Relaxed surfaces of NiB4O7 (Cmcm)

Miller indices refer to the conventional cell with roughly a = 10.8 Å, b = 6.4 Å, c = 5.2 Å. A slab's termination, or an adsorbate's site, needn't be the most stable one. Unless it was free, the lattice is the bulk crystal's, which may come from another functional.

A (110) slab (32 B, 8 Ni and 56 O atoms), relaxed in r2SCAN+U:
96
Lattice="8.1497 0 0 1.5614 7.9987 0 0 0 24.2153" pbc="T T F"
O 5.449 2.811 7.032
O 2.155 6.81 7.032
B 4.422 1.964 7.306
B 9.277 5.964 7.306
O 4.685 0.638 7.528
O 3.171 2.477 7.528
O 1.391 4.638 7.528
O 8.027 6.476 7.528
O 0.795 2.333 7.75
O 5.651 6.333 7.75
O 2.322 0.234 7.926
O 7.177 4.234 7.926
Ni 6.574 0.38 8.199
B 2.025 1.761 8.2
B 6.051 3.306 8.24
B 8.619 3.65 8.2
Ni 3.279 4.38 8.199
B 6.881 5.76 8.2
B 2.757 7.305 8.24
B 5.325 7.649 8.2
O 6.518 2.168 9.046
O 5.024 3.983 9.046
O 3.224 6.167 9.046
O 1.729 7.982 9.046
O 2.191 1.952 9.657
O 8.839 3.776 9.656
O 7.046 5.951 9.657
O 5.544 7.775 9.656
B 1.186 2.655 10.425
B 6.042 6.655 10.425
B 0.216 0.179 10.474
B 6.72 2.177 10.474
B 5.071 4.179 10.474
B 3.426 6.177 10.474
Ni 3.826 1.473 10.705
O 8.16 1.686 10.74
Ni 8.682 5.473 10.705
O 4.865 5.686 10.74
O 6.4 3.593 10.995
O 3.105 7.592 10.995
O 5.796 1.265 11.1
O 3.999 3.447 11.101
O 2.502 5.264 11.1
O 8.854 7.446 11.101
B 6.14 0.023 11.742
O 1.719 3.094 11.722
B 2.846 4.022 11.742
O 6.575 7.094 11.722
O 3.027 0.815 12.493
B 6.756 3.887 12.474
O 7.882 4.814 12.493
B 3.462 7.886 12.474
O 0.747 0.463 13.115
O 7.1 2.645 13.115
O 5.603 4.462 13.115
O 3.806 6.644 13.115
O 6.496 0.316 13.22
O 3.202 4.316 13.22
O 4.736 2.223 13.475
Ni 0.92 2.436 13.511
O 1.442 6.222 13.475
Ni 5.775 6.435 13.511
B 6.176 1.732 13.742
B 4.53 3.73 13.742
B 2.882 5.731 13.742
B 9.386 7.73 13.742
B 3.56 1.254 13.79
B 8.415 5.253 13.79
O 4.057 0.134 14.559
O 2.556 1.957 14.559
O 8.913 4.133 14.559
O 7.411 5.957 14.559
O 6.378 1.741 15.169
O 4.578 3.926 15.169
O 3.083 5.741 15.169
O 9.434 7.925 15.169
B 4.277 0.259 16.016
B 6.845 0.603 15.975
B 2.721 2.148 16.015
Ni 6.322 3.529 16.017
B 0.983 4.259 16.016
B 3.551 4.603 15.975
B 7.577 6.148 16.015
Ni 3.028 7.529 16.017
O 2.424 3.675 16.289
O 7.28 7.674 16.289
O 3.951 1.576 16.466
O 8.806 5.575 16.466
O 1.575 1.433 16.687
O 8.211 3.271 16.688
O 6.431 5.432 16.687
O 4.917 7.27 16.688
B 8.474 1.945 16.91
B 5.18 5.944 16.91
O 7.447 1.099 17.184
O 4.153 5.098 17.184

A (100) slab (32 B, 8 Ni and 56 O atoms), relaxed in r2SCAN+U:
96
Lattice="8.2041 0 0 1.6596 8.0345 0 0 0 25.4407" pbc="T T F"
O 7.442 1.05 6.926
O 5.694 2.967 6.926
O 4.17 5.067 6.926
O 2.421 6.984 6.926
B 0 0 7.533
B 6.568 2.008 7.533
B 4.932 4.017 7.533
B 3.296 6.026 7.533
O 1.032 0.711 8.557
O 5.663 1.142 8.557
O 7.473 2.875 8.557
O 3.9 3.307 8.558
O 5.964 4.728 8.557
O 2.391 5.159 8.557
O 4.2 6.892 8.557
O 8.832 7.324 8.558
B 2.174 0.1 8.95
B 7.105 4.117 8.95
B 2.759 3.918 8.95
B 7.69 7.935 8.95
Ni 4.529 2.019 9.926
Ni 8.607 1.998 9.926
Ni 1.257 6.036 9.926
Ni 5.334 6.016 9.926
O 2.917 0.705 10.007
O 2.015 3.312 10.007
O 7.849 4.723 10.007
O 6.947 7.329 10.007
B 2.373 0.262 11.297
B 2.559 3.755 11.297
B 7.305 4.279 11.297
B 7.491 7.772 11.297
O 0.989 0.659 11.374
O 5.723 1.174 11.375
O 7.413 2.844 11.374
O 3.943 3.359 11.374
O 5.921 4.676 11.374
O 2.451 5.191 11.375
O 4.141 6.861 11.374
O 8.875 7.376 11.374
B 0 0 12.182
B 6.568 2.009 12.182
B 4.932 4.017 12.182
B 3.296 6.026 12.182
O 3.172 0.913 12.423
O 1.76 3.104 12.423
O 8.104 4.93 12.423
O 6.691 7.121 12.423
O 7.498 1.095 13.018
O 5.638 2.922 13.018
O 4.226 5.113 13.018
O 2.366 6.939 13.018
B 4.102 0 13.259
B 2.466 2.009 13.259
B 0.83 4.017 13.259
B 7.398 6.026 13.259
O 4.947 0.835 14.066
O 1.477 1.35 14.066
B 8.297 1.747 14.144
B 4.839 2.271 14.144
O 3.455 2.667 14.066
O 8.189 3.182 14.066
O 1.675 4.852 14.066
O 6.409 5.367 14.066
B 5.025 5.764 14.144
B 1.566 6.288 14.144
O 8.387 6.684 14.066
O 4.917 7.2 14.066
O 7.753 1.303 15.434
O 5.383 2.714 15.434
O 4.481 5.321 15.434
O 2.111 6.731 15.434
Ni 2.063 0.01 15.515
Ni 2.868 4.007 15.515
Ni 6.995 4.028 15.515
Ni 7.8 8.024 15.515
B 8.497 1.909 16.491
B 4.639 2.108 16.491
B 5.224 5.926 16.491
B 1.367 6.125 16.491
O 5.007 0.867 16.883
O 1.434 1.298 16.883
O 3.498 2.719 16.883
O 8.129 3.151 16.883
O 1.734 4.884 16.883
O 6.366 5.315 16.883
O 8.429 6.736 16.883
O 4.857 7.168 16.883
B 4.102 0 17.908
B 2.466 2.009 17.908
B 0.83 4.017 17.908
B 7.398 6.026 17.908
O 3.228 0.959 18.514
O 1.704 3.059 18.514
O 8.16 4.976 18.514
O 6.636 7.076 18.514
